Relaxed structures: amorphous Ge42Ga23Se35

A learned potential made each cell by melting and quenching, and DFT then relaxed it at 0 K.

A cell of the glass, with its volume free (Ga22Ge41Se34), relaxed in r2SCAN+rVV10:
97
Lattice="13.3003 0 0 0 13.3003 0 0 0 13.3003" pbc="T T T"
Ge 6.068 10.324 0.136
Se 12.805 3.686 0.251
Ga 2.627 10.18 0.252
Se 5.777 6.035 0.445
Ga 12.634 12.153 0.442
Se 8.56 13.067 0.431
Ge 1.305 5.194 0.561
Se 8.218 8.845 0.78
Se 9.866 5.53 0.978
Ga 5.384 3.741 1.148
Se 2.345 1.499 1.531
Ga 7.852 6.609 1.537
Ga 6.726 0.757 1.564
Se 4.394 9.608 1.732
Ge 9.528 3.304 1.791
Se 0.759 10.687 1.787
Ga 0.011 1.971 1.874
Se 11.683 0.288 2.019
Ge 3.062 3.998 2.117
Ga 12.024 9.091 2.067
Se 7.207 2.94 2.681
Se 3.176 6.717 2.736
Se 4.965 13.115 2.934
Se 12.528 6.988 3.672
Se 7.094 9.854 3.681
Se 7.31 6.164 3.805
Se 13.117 2.954 4.033
Ge 10.753 3.265 3.986
Se 11.219 10.512 3.952
Se 8.716 0.025 4.221
Ga 4.958 6.957 4.34
Ge 2.932 3.559 4.551
Ga 1.606 6.885 4.581
Ge 5.662 11.639 4.685
Ga 9.148 9.612 4.941
Ge 10.907 5.517 5.032
Se 2.463 12.602 5.061
Ge 8.995 7.169 5.322
Ge 5.191 9.242 5.316
Ga 12.355 8.879 5.397
Ga 9.815 1.664 5.581
Se 4.901 4.745 5.551
Ga 3.16 1.452 5.748
Se 1.559 9.12 5.658
Ge 1.53 4.949 5.979
Ge 7.502 12.568 6.106
Se 7.866 2.995 6.497
Ge 12.556 4.863 6.831
Se 8.793 10.794 7.004
Se 12.357 12.099 7.133
Ga 1.425 12.693 7.212
Ge 7.715 6.861 7.394
Ge 3.441 5.025 7.505
Ge 10.976 0.852 7.605
Ge 5.872 8.564 7.639
Ga 7.045 1.085 7.688
Ge 11.552 8.502 7.705
Se 4.631 1.284 7.805
Se 1.476 1.742 7.76
Ge 1.686 8.208 8.015
Ge 12.549 2.72 8.055
Ge 3.886 7.227 8.323
Ga 7.779 4.609 8.354
Ge 13.056 6.695 8.393
Se 2.876 11.337 8.639
Ge 9.42 7.94 8.709
Ge 12.231 10.482 9.026
Ga 4.109 3.344 9.189
Se 9.836 4.104 9.581
Ge 6.101 10.131 9.584
Ga 1.217 9.918 9.718
Ga 10.067 0.367 9.848
Se 7.623 0.605 10.008
Ge 4.652 12.457 10.083
Ge 6.241 4.205 10.189
Ge 8.496 9.65 10.199
Ge 13.019 3.393 10.418
Ge 10.265 6.286 10.425
Ge 10.339 11.262 10.387
Ge 2.227 2.915 10.732
Ge 12.693 5.864 10.703
Ga 3.562 7.012 10.74
Ge 11.425 1.693 11.416
Ge 6.421 6.443 11.396
Ge 5.349 8.758 11.515
Ga 7.492 2.619 11.613
Se 0.029 0.026 11.749
Ge 2.031 8.724 11.714
Ge 8.661 7.796 11.87
Se 3.026 4.869 12.049
Ga 2.251 1.075 12.421
Se 3.562 12.247 12.442
Ge 0.284 7.218 12.583
Se 10.961 10.699 12.699
Se 5.46 1.862 12.956
Ge 9.473 1.907 13.035
Ge 11.287 8.226 13.147

A cell of the glass, with its volume free (Ga24Ge43Se36), relaxed in r2SCAN+rVV10:
103
Lattice="13.7371 0 0 0 13.7371 0 0 0 13.7371" pbc="T T T"
Ga 8.414 3.405 0.135
Ge 1.078 7.978 0.324
Se 5.88 3.382 0.591
Ge 11.008 6.253 0.639
Ga 7.589 10.012 0.645
Ge 12.969 4.617 0.991
Ge 13.439 9.931 1.032
Ga 5.261 5.816 1.14
Se 9.647 11.227 1.071
Ga 2.415 0.14 1.256
Se 6.552 13.585 1.376
Se 13.718 13.549 1.491
Se 10.102 1.136 1.555
Se 3.284 11.576 1.572
Ge 9.16 5.065 1.788
Ge 11.919 8.185 1.943
Ge 0.927 6.262 2.112
Ga 5.758 1.906 2.444
Ga 8.758 13.133 2.397
Se 3.295 5.526 2.635
Ge 7.254 6.432 2.578
Se 6.245 9.698 2.628
Ga 5.377 11.972 2.742
Se 3.272 1.812 2.793
Ge 10.252 9.694 2.906
Ge 12.004 0.853 2.976
Ge 12.434 3.243 2.978
Ge 1.146 10.425 3.327
Ge 8.281 8.454 3.598
Ge 10.394 4.384 3.757
Ge 13.172 7.248 4.018
Se 6.913 2.318 4.546
Se 0.493 3.49 4.537
Se 6.211 5.601 4.719
Ga 4.035 6.728 4.664
Se 8.575 12.452 4.679
Ga 2.545 0.549 4.834
Se 3.954 9.087 4.844
Ge 0.829 12.526 4.845
Ge 11.131 10.932 4.935
Se 4.675 12.699 4.894
Se 13.184 9.598 4.999
Ga 12.2 13.21 5.023
Ge 11.149 6.278 5.131
Ge 9.436 2.773 5.314
Ga 6.783 0.082 5.39
Ge 9.285 7.8 5.796
Ge 11.281 1.371 6.338
Se 2.674 5.508 6.288
Ge 0.974 7.378 6.256
Ge 12.971 3.241 6.564
Ga 7.703 6.159 6.636
Ge 2.569 9.243 6.812
Se 3.109 1.728 6.948
Ge 10.287 9.75 6.978
Ge 1.508 11.509 7.037
Se 8.309 3.752 7.214
Ge 11.825 5.287 7.279
Se 6.756 10.163 7.654
Se 6.467 0.374 7.75
Ge 4.958 11.974 7.815
Ga 1.093 2.776 8.087
Ge 13.276 6.984 8.232
Ga 2.441 13.458 8.35
Ga 8.868 11.08 8.456
Ge 10.647 0.854 8.628
Ge 3.6 5.965 8.552
Ge 12.022 9.063 8.603
Ge 13.471 11.043 8.697
Ga 10.093 4.563 8.799
Ga 3.637 8.481 8.839
Ge 7.017 6.573 8.902
Ge 8.52 13.462 8.944
Se 5.498 4.687 9.051
Ge 5.941 8.681 9.408
Ga 12.439 13.135 9.469
Se 0.706 0.918 9.648
Se 2.012 4.477 9.748
Se 4.271 13.164 10.024
Se 10.847 2.672 10.216
Ga 0.77 6.65 10.299
Ge 8.919 5.961 10.403
Ge 2.184 8.59 10.695
Se 9.254 10.599 10.844
Ge 0.943 10.672 10.794
Ge 11.222 9.119 11.045
Se 7.858 0.222 11.161
Ga 7.193 9.358 11.356
Se 7.545 4.392 11.582
Ga 2.663 12.194 11.554
Ga 8.897 2.281 11.737
Se 11.998 13.004 11.967
Ga 10.192 7.18 12.2
Ge 12.809 10.625 12.375
Se 13.533 6.588 12.494
Se 2.307 0.669 12.659
Se 13.166 3.22 12.748
Se 4.65 6.487 12.66
Se 6.264 11.248 12.732
Ge 3.193 8.33 12.897
Ga 13.561 0.877 13.051
Ge 3.921 10.693 13.07
Se 7.925 7.938 13.21

A cell of the glass, with its volume free (Ga22Ge41Se34), relaxed in r2SCAN+rVV10:
97
Lattice="13.3325 0 0 0 13.3325 0 0 0 13.3325" pbc="T T T"
Ge 3.249 12.177 0.12
Ge 8.156 4.284 0.228
Ge 12.944 8.34 0.258
Ge 1.845 0.841 0.488
Ge 11.258 10.181 0.514
Ga 12.795 0.515 0.749
Ge 5.813 3.823 0.786
Ge 5.89 7.43 0.799
Ge 6.329 9.804 1.225
Se 8.291 6.528 1.388
Se 13.113 11.505 1.579
Ga 2.207 5.594 1.715
Ge 11.464 2.293 1.753
Ge 4.613 5.677 1.844
Ge 6.283 0.035 1.904
Ge 12.812 4.444 1.855
Ge 8.997 9.623 1.891
Ge 4.153 10.733 1.93
Ge 8.538 12.181 1.856
Ge 3.141 1.959 2.259
Ge 0.935 7.651 2.254
Ge 5.613 2.289 2.673
Ge 2.701 9.196 3.148
Se 1.764 3.745 3.209
Ga 10.092 1.917 3.704
Se 8.144 3.582 3.69
Ge 4.908 12.321 3.679
Se 11.459 5.48 3.793
Ge 8.095 6.18 3.957
Ge 12.563 7.674 4.023
Ga 12.84 11.823 4.028
Ge 9.1 13.034 4.044
Se 0.304 0.782 4.062
Ge 5.5 5.957 4.107
Ge 10.506 9.179 4.092
Ga 2.933 0.395 4.151
Se 6.747 9.294 4.522
Ge 4.573 8.198 4.628
Se 1.711 10.781 4.79
Ga 4.935 2.68 5.091
Ge 10.744 11.443 5.207
Ge 6.918 12.682 5.27
Se 4.461 4.815 5.911
Se 0.375 7.2 6.044
Se 10.61 2.316 6.097
Ga 8.316 3.126 6.083
Ga 11.639 4.555 6.135
Ga 0.771 1.517 6.312
Se 3.166 1.202 6.441
Se 10.042 8.372 6.354
Se 6.562 1.526 6.55
Se 0.625 3.922 6.618
Ga 1.543 9.168 6.586
Ga 7.914 9.627 6.634
Se 3.781 8.19 6.965
Ge 8.422 11.987 7.053
Ga 10.227 6.105 7.357
Ga 11.92 11.463 7.492
Se 7.958 5.008 7.59
Se 12.671 0.503 8.042
Se 4.487 11.859 8.314
Se 7.17 8.35 8.547
Se 0.528 10.16 8.512
Ga 4.997 9.57 8.668
Ga 0.73 4.185 9.072
Se 2.157 6.052 9.099
Ga 7.649 12.868 9.249
Se 9.21 1.649 9.329
Se 10.996 7.497 9.325
Se 10.174 11.296 9.534
Ga 2.375 11.569 9.475
Ga 7.819 3.567 9.687
Se 2.107 2.254 9.782
Se 11.743 4.055 9.802
Ga 9.163 9.065 9.81
Ge 0.875 0.139 9.906
Se 5.533 2.961 9.95
Ga 10.87 2.109 11.097
Ga 10.773 5.893 11.1
Ge 4.78 9.253 11.056
Se 8.363 5.336 11.295
Ga 2.531 6.484 11.386
Ge 12.483 0.338 11.635
Ge 7.192 12.606 11.645
Se 4.954 6.937 11.717
Se 1.184 8.56 11.687
Ge 2.761 10.51 11.679
Ge 10.957 11.831 11.928
Se 8.678 8.886 12.11
Ge 5.015 2.484 12.236
Ge 2.587 2.574 12.22
Ge 6.708 10.286 12.185
Se 1.502 4.733 12.742
Ge 5.327 0.121 12.943
Ge 9.139 13.202 13.051
Ge 9.8 2.394 13.291
Se 11.528 6.366 13.313

A cell of the glass, with its volume free (Ga24Ge43Se36), relaxed in r2SCAN+rVV10:
103
Lattice="13.6421 0 0 0 13.6421 0 0 0 13.6421" pbc="T T T"
Se 13.192 7.172 0.059
Se 3.436 6.18 0.203
Se 2.67 12.993 0.169
Se 6.748 8.308 0.349
Se 6.086 0.608 0.543
Ga 10.352 0.725 0.944
Ge 10.427 10.267 0.931
Ga 5.697 3.041 1.045
Ge 1.357 3.289 1.11
Ge 4.862 9.557 1.085
Ge 12.73 0.262 1.208
Ge 3.53 4.151 1.502
Ga 13.366 5.167 1.49
Ge 4.689 12.237 1.477
Se 11.397 3.695 1.94
Ge 9.242 4.844 1.878
Se 0.76 10.731 1.98
Ge 12.213 11.706 2.1
Ga 7.873 8.191 2.448
Se 8.755 0.145 2.649
Ge 0.601 1.577 2.651
Se 8.481 10.505 2.71
Se 9.84 6.922 2.779
Ge 7.311 3.686 2.855
Ge 4.202 8.52 3.3
Ge 0.34 6.309 3.684
Ge 3.67 4.663 3.936
Ge 4.171 12.707 3.874
Ga 12.554 2.75 3.953
Ge 2.343 0.672 4.187
Ge 7.846 1.691 4.188
Ga 0.901 10.133 4.239
Ge 6.008 5.141 4.328
Se 6.271 7.645 4.298
Se 12.731 8.342 4.306
Ge 2.645 6.849 4.351
Ge 11.566 12.438 4.402
Ge 3.336 10.424 4.557
Ga 9.56 11.146 4.777
Ge 6.066 0.192 5.091
Ge 11.475 1.083 5.325
Ge 3.171 2.688 5.417
Se 13.278 4.67 5.397
Ge 13.409 11.617 5.695
Ge 7.984 12.592 6.043
Ge 9.29 1.642 6.219
Ge 1.26 13.421 6.212
Se 9.623 9.205 6.381
Se 8.688 5.726 6.509
Ga 12.035 8.754 6.629
Ge 6.312 4.884 6.724
Ge 5.064 1.65 6.795
Ge 1.209 3.242 6.848
Ge 2.699 7.582 6.76
Se 3.671 9.903 6.909
Ga 13.202 1.375 7.119
Ge 4.869 6.683 7.654
Ga 2.552 12.062 7.744
Se 12.903 10.607 7.809
Se 6.818 10.798 7.797
Ga 9.063 3.619 7.863
Se 12.248 6.829 8.041
Ga 9.446 13.469 8.073
Ga 9.371 10.918 8.182
Ge 6.658 2.854 8.303
Se 11.444 3.42 8.307
Se 4.201 0.087 8.487
Ga 1.012 6.888 8.472
Ge 8.702 7.194 8.533
Ga 6.425 8.357 8.632
Ge 1.801 4.609 8.854
Se 13.544 0.349 9.273
Ga 6.176 12.586 9.328
Se 7.826 0.564 9.747
Se 3.96 5.514 9.705
Ge 11.234 13.64 9.777
Se 8.283 5.207 9.933
Se 2.171 11.128 10.014
Ge 10.886 7.747 10.054
Ga 5.458 3.595 10.443
Se 9.544 9.93 10.443
Ge 11.88 3.993 10.597
Se 1.474 7.966 10.638
Se 5.63 8.418 10.838
Ge 0.661 4.334 11.012
Se 3.479 2.011 11.156
Ga 4.097 10.165 11.247
Ga 10.94 11.754 11.35
Ge 10.176 5.662 11.373
Ga 12.869 8.395 11.412
Ge 11.422 1.74 11.451
Se 5.698 11.958 11.606
Ga 0.994 12.275 11.817
Ge 1.373 2.498 12.423
Ga 1.437 6.189 12.439
Se 12.864 10.604 12.417
Ga 4.439 0.249 12.455
Ge 13.422 0.649 12.54
Se 9.353 2.022 12.747
Se 6.453 4.285 12.677
Ga 8.921 4.437 13.128
Se 3.027 9.407 13.25
Se 9.544 12.258 13.293

A cell of the glass, with its volume free (Ga22Ge41Se34), relaxed in r2SCAN+rVV10:
97
Lattice="13.3038 0 0 0 13.3038 0 0 0 13.3038" pbc="T T T"
Se 1.507 8.317 0.147
Se 4.559 13.125 0.407
Se 1.376 4.319 0.822
Ga 7.074 7.249 0.895
Se 0.985 0.961 1.003
Se 5.172 8.897 1.076
Ge 11.794 0.375 1.259
Ge 1.653 11.818 1.338
Se 8.273 10.966 1.356
Se 12.47 11.266 1.434
Ge 3.953 4.514 1.494
Ge 8.941 8.679 1.487
Ga 8.353 3.701 1.697
Ge 8 1.31 2.073
Se 10.859 4.023 2.174
Ge 5.531 0.849 2.3
Se 6.792 5.348 2.362
Ge 11.75 6.323 2.372
Ga 0.706 5.36 2.916
Ga 3.906 8.234 3.047
Ge 3.948 2.491 3.172
Ga 1.773 1.48 3.273
Se 3.075 5.992 3.429
Ge 10.024 7.876 3.584
Ga 8.652 11.13 3.709
Se 11.453 0.482 3.866
Se 2.084 9.474 3.915
Ge 9.016 0.209 3.975
Ga 11.667 2.866 4.13
Se 5.135 12.152 4.081
Se 10.876 10.136 4.259
Se 5.905 8 4.416
Se 0.671 3.402 4.489
Se 1.098 12.846 4.751
Ge 7.121 3.365 4.976
Ga 6.773 10.221 4.994
Ge 2.958 11.303 5.112
Ge 4.637 3.174 5.427
Se 13.02 6.859 5.833
Ge 9.079 7.051 5.773
Ge 8.254 1.261 6.041
Se 10.429 3.519 6.03
Ge 6.154 13.246 6.193
Ge 3.537 5.185 6.403
Ge 7.377 5.363 6.41
Ge 5.399 6.77 6.466
Ga 11.017 5.855 6.556
Ge 10.55 10.752 6.65
Ge 4.389 1.39 7.095
Se 12.946 10.486 7.119
Ga 1.346 5.933 7.249
Ge 6.006 11.032 7.153
Ga 0.275 13.077 7.248
Ge 9.26 8.789 7.471
Ge 3.571 11.138 7.524
Ge 9.64 12.993 7.541
Ge 2.568 0.039 8.135
Ga 11.56 3.279 8.263
Ge 11.687 0.806 8.431
Se 0.657 3.88 8.411
Ge 5.427 7.847 8.641
Ge 7.176 9.507 8.567
Se 4.056 4.379 8.753
Ge 7.819 4.924 8.839
Ge 3.349 9.105 8.907
Se 8.097 2.523 9.015
Ge 5.807 1.856 9.141
Se 1.473 7.607 9.214
Ge 10.582 7.734 9.247
Ga 12.743 9.044 9.17
Ge 10.27 5.221 9.319
Ga 8.707 12.465 9.85
Ga 5.726 5.877 10.042
Se 6.189 12.852 9.959
Se 2.537 0.443 10.48
Ga 2.944 2.853 10.619
Se 13.07 10.912 10.742
Ge 12.53 0.553 10.837
Se 7.769 10.203 10.801
Ge 0.93 4.276 10.923
Se 3.758 10.16 11.07
Ge 9.188 8.27 11.235
Se 5.312 2.816 11.366
Ge 10.26 13.089 11.666
Se 12.351 2.957 11.811
Ga 10.574 4.667 11.778
Se 4.051 5.988 11.823
Se 7.569 6.598 11.875
Ga 6.238 0.589 12.18
Ga 1.624 10.725 12.345
Se 8.578 3.4 12.55
Ga 0.634 6.16 12.612
Ga 3.738 8.172 12.552
Ga 11.276 11.002 12.573
Ge 8.555 0.919 12.99
Ge 10.649 8.692 13.074
Ge 11.586 6.45 13.189

A cell of the glass, with its volume free (Ga24Ge43Se36), relaxed in r2SCAN+rVV10:
103
Lattice="13.6428 0 0 0 13.6428 0 0 0 13.6428" pbc="T T T"
Ga 6.237 10.731 0.161
Se 5.725 13.118 0.273
Ge 1.984 0.751 0.596
Ge 7.959 0.378 0.683
Ge 8.326 6.264 0.964
Ge 3.164 2.841 1.147
Se 2.866 12.314 1.158
Ge 7.329 4.021 1.483
Se 4.095 6.334 1.512
Ge 12.375 7.504 1.523
Ge 13.38 0.43 1.57
Ge 1.038 3.99 1.606
Ge 10.966 3.498 1.777
Ge 11.489 9.811 1.911
Ge 10.576 5.894 2.076
Se 7.399 10.165 2.138
Ge 5.022 4.11 2.299
Ge 13.171 11.618 2.403
Ga 7.412 7.753 2.724
Ge 13.009 2.63 2.804
Se 1.367 10.012 2.824
Ge 2.016 5.89 2.868
Ge 8.883 2.791 2.987
Ge 8.037 0.433 3.176
Ga 0.449 7.79 3.198
Se 5.833 1.229 3.896
Ge 10.144 9.879 3.992
Ga 8.443 11.654 3.978
Se 4.771 11.048 4.203
Se 2.179 0.572 4.313
Se 5.392 7.424 4.316
Ga 10.386 5.857 4.508
Se 12.239 12.581 4.484
Ge 5.018 4.925 4.622
Ge 8.987 7.831 4.577
Ge 2.859 9.617 4.9
Ga 4.355 13.271 4.96
Se 13.002 2.839 5.146
Se 9.166 3.753 5.226
Ge 2.652 5.13 5.191
Ga 1.851 2.836 5.424
Se 0.408 7.469 5.663
Ge 11.568 10.608 5.829
Ga 0.541 13.264 5.842
Ga 6.908 4.312 6.045
Ga 7.103 7.991 6.026
Ga 11.932 6.335 6.29
Ge 7.814 11.952 6.404
Se 1.629 11.173 6.576
Ga 13.512 9.53 6.753
Ge 4.523 10.41 6.946
Se 10.461 0.477 7.171
Se 6.08 2.372 7.386
Ge 10.059 11.693 7.409
Se 4.35 12.931 7.39
Se 6.902 9.928 7.5
Ga 12.977 0.608 7.745
Se 7.247 6.17 7.693
Se 10.593 7.861 7.734
Se 2.028 2.186 7.795
Ga 6.695 13.573 7.952
Se 12.847 5.045 8.358
Se 3.168 5.978 8.427
Ga 1.467 4.157 8.949
Se 0.279 8.909 9.148
Ga 5.462 5.537 9.258
Ga 12.225 7.184 9.264
Se 13.09 12.243 9.387
Ga 10.033 1.256 9.506
Se 8.928 3.491 9.547
Ge 6.417 3.298 9.567
Se 3.917 9.673 9.605
Se 12.37 2.041 9.786
Ga 2.374 7.847 9.753
Ge 10.805 11.331 9.779
Ge 7.008 12.193 9.994
Ge 9.243 13.001 10.773
Se 3.185 12.868 10.891
Ge 13.076 0.152 11.221
Ge 1.573 3.345 11.279
Ga 5.394 9.004 11.327
Se 5.827 6.596 11.477
Ge 5.565 13.567 11.46
Se 11.503 7.43 11.587
Ga 11.826 9.922 11.628
Ge 5.639 2.354 11.702
Ge 1.661 0.932 11.795
Se 7.484 9.909 11.909
Ge 9.296 3.961 11.995
Ge 8.652 6.507 12.081
Se 1.916 7.398 12.111
Ge 3.663 3.571 12.493
Ga 3.76 5.92 12.749
Ga 2.522 11.237 12.709
Se 0.123 10.837 12.819
Ge 11.364 2.986 13.026
Ge 13.582 4.142 12.986
Ga 13.327 6.585 13.05
Ge 9.77 12.881 13.144
Ge 7.623 2.578 13.164
Ge 11.793 0.557 13.275
Se 4.159 9.518 13.395
Se 10.22 10.474 13.547
